Relaxed structures: R-3m GeSb2Te4(0001) on Pmn21 AgCu2PS4(010)

6 cells of GeSb2Te4(0001) on 2 of AgCu2PS4(010), with [10-10] along [100]; the film is strained by +2.8% and −3.8% in the plane and +0.8% along its normal. The learned potential PET-MAD placed the film on the substrate, for up to three pairs of terminations. DFT then relaxed up to 6 Å on each side of the interface, with the rest of the substrate held and the rest of the film rigid, and the same atoms of each slab alone.

The interface (12 Ag, 24 Cu, 12 Ge, 12 P, 48 S, 24 Sb and 48 Te atoms), relaxed in r2SCAN+rVV10:
180
Lattice="0 7.5813 0 -12.296 0 0 0 0 57.6" pbc="T T F"
S -6.962 2.127 6.6
S -0.814 2.127 6.6
S -6.961 5.477 6.612
S -0.813 5.477 6.612
S -10.281 3.796 7.107
S -4.133 3.796 7.107
Cu -9.032 1.991 7.398
Cu -2.884 1.991 7.398
Cu -9.034 5.6 7.403
Cu -2.886 5.6 7.403
P -6.2 3.799 7.507
P -0.052 3.799 7.507
Ag -6.213 0.015 7.84
Ag -0.065 0.015 7.84
S -9.833 0.005 8.023
S -3.685 0.005 8.023
Ag -9.222 3.795 9.576
S -6.677 3.792 9.568
Ag -3.074 3.795 9.576
S -0.529 3.792 9.568
P -9.245 0.003 10.018
P -3.097 0.003 10.018
S -7.184 -0.001 10.212
S -1.036 -0.001 10.212
Cu -12.283 1.934 10.74
Cu -6.135 1.934 10.74
Cu -12.289 5.644 10.746
Cu -6.141 5.644 10.746
S -10.017 1.702 10.914
S -3.869 1.702 10.914
S -10.021 5.887 10.914
S -3.873 5.887 10.914
S -6.934 2.115 12.907
S -0.786 2.115 12.907
S -6.934 5.466 12.907
S -0.786 5.466 12.907
Cu -9.191 1.875 13.05
Cu -3.043 1.875 13.05
Cu -9.191 5.706 13.05
Cu -3.043 5.706 13.05
S -10.262 3.791 13.644
S -4.114 3.791 13.644
P -6.172 3.791 13.852
P -0.024 3.791 13.852
Ag -12.283 0 14.097
Ag -6.136 0 14.097
S -9.785 0 14.198
S -3.637 0 14.198
S -6.711 3.791 15.853
S -0.563 3.791 15.853
Ag -9.209 3.791 15.954
Ag -3.062 3.791 15.954
P -9.246 0 16.2
P -3.098 0 16.2
S -7.188 0 16.407
S -1.04 0 16.407
Cu -12.265 1.916 17.001
Cu -6.117 1.916 17.001
Cu -12.265 5.666 17.001
Cu -6.117 5.666 17.001
S -10.008 1.676 17.145
S -3.86 1.676 17.145
S -10.008 5.906 17.145
S -3.86 5.906 17.145
S -0.779 2.09 19.146
S -0.778 5.492 19.146
S -6.914 2.09 19.16
S -6.914 5.491 19.16
Cu -9.179 1.88 19.288
Cu -3.042 1.866 19.292
Cu -9.179 5.703 19.288
Cu -3.041 5.709 19.291
S -10.255 3.791 19.85
S -4.09 3.788 19.882
P -6.149 3.791 20.07
P -0.018 3.791 20.055
S -9.732 0.001 20.419
S -3.611 7.577 20.438
Ag -12.275 0 20.451
Ag -6.153 -0.001 20.505
S -6.719 3.791 22.075
S -0.604 3.791 22.051
Ag -9.218 3.789 22.197
Ag -3.108 3.806 22.262
P -9.284 0 22.468
P -3.131 0.003 22.481
Cu -12.118 1.809 22.698
Cu -5.957 1.791 22.732
Cu -12.117 5.772 22.698
Cu -5.955 5.788 22.736
S -1.044 -0.001 22.832
S -7.214 7.58 22.908
S -10.014 1.698 23.363
S -3.844 1.681 23.419
S -10.013 5.883 23.361
S -3.847 5.914 23.437
Te -11.971 3.8 26.303
Te -7.852 3.793 26.312
Te -5.819 0.006 26.391
Te -1.719 0.012 26.409
Te -3.776 3.78 26.387
Te -9.913 7.58 26.457
Sb -9.912 5.085 28.049
Sb -11.969 1.312 28.111
Sb -7.857 1.306 28.103
Sb -3.772 1.292 28.101
Sb -5.827 5.087 28.064
Sb -1.713 5.097 28.07
Te -9.915 2.625 30.116
Te -5.815 2.647 30.118
Te -1.723 2.64 30.112
Te -11.96 6.423 30.081
Te -7.873 6.423 30.091
Te -3.766 6.407 30.09
Ge -9.915 0.172 31.792
Ge -5.817 0.172 31.792
Ge -1.718 0.172 31.792
Ge -11.965 3.963 31.792
Ge -7.866 3.963 31.792
Ge -3.768 3.963 31.792
Te -11.965 1.449 33.49
Te -7.866 1.449 33.49
Te -3.768 1.449 33.49
Te -9.915 5.24 33.49
Te -5.817 5.24 33.49
Te -1.718 5.24 33.49
Sb -9.915 2.736 35.517
Sb -5.816 2.736 35.517
Sb -1.717 2.736 35.517
Sb -11.964 6.527 35.517
Sb -7.865 6.527 35.517
Sb -3.767 6.527 35.517
Te -9.915 0.232 37.226
Te -5.816 0.232 37.226
Te -1.718 0.232 37.226
Te -11.964 4.023 37.226
Te -7.866 4.023 37.226
Te -3.767 4.023 37.226
Te -11.966 1.368 40.218
Te -7.867 1.368 40.218
Te -3.768 1.368 40.218
Te -9.916 5.159 40.218
Te -5.818 5.159 40.218
Te -1.719 5.159 40.218
Sb -9.915 2.658 41.927
Sb -5.817 2.658 41.927
Sb -1.718 2.658 41.927
Sb -11.965 6.449 41.927
Sb -7.866 6.449 41.927
Sb -3.767 6.449 41.927
Te -9.916 0.153 43.954
Te -5.818 0.153 43.954
Te -1.719 0.153 43.954
Te -11.966 3.944 43.954
Te -7.867 3.944 43.954
Te -3.768 3.944 43.954
Ge -11.965 1.436 45.651
Ge -7.866 1.436 45.651
Ge -3.768 1.436 45.651
Ge -9.915 5.227 45.651
Ge -5.817 5.227 45.651
Ge -1.718 5.227 45.651
Te -9.915 2.782 47.315
Te -5.817 2.782 47.315
Te -1.718 2.782 47.315
Te -11.965 6.572 47.315
Te -7.866 6.572 47.315
Te -3.767 6.572 47.315
Sb -9.91 0.322 49.34
Sb -5.811 0.322 49.34
Sb -1.712 0.322 49.34
Sb -11.959 4.112 49.34
Sb -7.86 4.112 49.34
Sb -3.762 4.112 49.34
Te -11.963 1.631 51.046
Te -7.864 1.631 51.046
Te -3.765 1.631 51.046
Te -9.913 5.422 51.046
Te -5.815 5.422 51.046
Te -1.716 5.422 51.046

The strained slab of R-3m GeSb2Te4(0001) alone (12 Ge, 24 Sb and 48 Te atoms), relaxed in r2SCAN+rVV10:
84
Lattice="0 7.5813 0 -12.296 0 0 0 0 38.4" pbc="T T F"
Te -9.916 0.004 6.86
Te -5.817 0.004 6.86
Te -1.718 0.004 6.86
Te -11.965 3.795 6.86
Te -7.867 3.795 6.86
Te -3.768 3.795 6.86
Sb -11.965 1.297 8.564
Sb -7.866 1.297 8.564
Sb -3.768 1.297 8.564
Sb -9.916 5.088 8.564
Sb -5.817 5.088 8.564
Sb -1.718 5.088 8.564
Te -9.916 2.641 10.581
Te -5.818 2.641 10.581
Te -1.719 2.641 10.581
Te -11.966 6.432 10.581
Te -7.867 6.432 10.581
Te -3.768 6.432 10.581
Ge -9.916 0.184 12.268
Ge -5.818 0.184 12.268
Ge -1.719 0.184 12.268
Ge -11.966 3.974 12.268
Ge -7.867 3.974 12.268
Ge -3.768 3.974 12.268
Te -11.966 1.46 13.966
Te -7.867 1.46 13.966
Te -3.768 1.46 13.966
Te -9.916 5.251 13.966
Te -5.818 5.251 13.966
Te -1.719 5.251 13.966
Sb -9.915 2.747 15.993
Sb -5.817 2.747 15.993
Sb -1.718 2.747 15.993
Sb -11.965 6.538 15.993
Sb -7.866 6.538 15.993
Sb -3.767 6.538 15.993
Te -9.916 0.243 17.702
Te -5.817 0.243 17.702
Te -1.719 0.243 17.702
Te -11.965 4.034 17.702
Te -7.867 4.034 17.702
Te -3.768 4.034 17.702
Te -11.966 1.379 20.695
Te -7.868 1.379 20.695
Te -3.769 1.379 20.695
Te -9.917 5.17 20.695
Te -5.818 5.17 20.695
Te -1.72 5.17 20.695
Sb -9.916 2.669 22.403
Sb -5.818 2.669 22.403
Sb -1.719 2.669 22.403
Sb -11.966 6.46 22.403
Sb -7.867 6.46 22.403
Sb -3.768 6.46 22.403
Te -9.917 0.164 24.43
Te -5.819 0.164 24.43
Te -1.72 0.164 24.43
Te -11.967 3.955 24.43
Te -7.868 3.955 24.43
Te -3.769 3.955 24.43
Ge -11.966 1.447 26.128
Ge -7.867 1.447 26.128
Ge -3.768 1.447 26.128
Ge -9.916 5.238 26.128
Ge -5.818 5.238 26.128
Ge -1.719 5.238 26.128
Te -9.916 2.793 27.791
Te -5.818 2.793 27.791
Te -1.719 2.793 27.791
Te -11.966 6.583 27.791
Te -7.867 6.583 27.791
Te -3.768 6.583 27.791
Sb -9.911 0.333 29.816
Sb -5.812 0.333 29.816
Sb -1.713 0.333 29.816
Sb -11.96 4.124 29.816
Sb -7.861 4.124 29.816
Sb -3.763 4.124 29.816
Te -11.964 1.642 31.522
Te -7.865 1.642 31.522
Te -3.766 1.642 31.522
Te -9.914 5.433 31.522
Te -5.816 5.433 31.522
Te -1.717 5.433 31.522
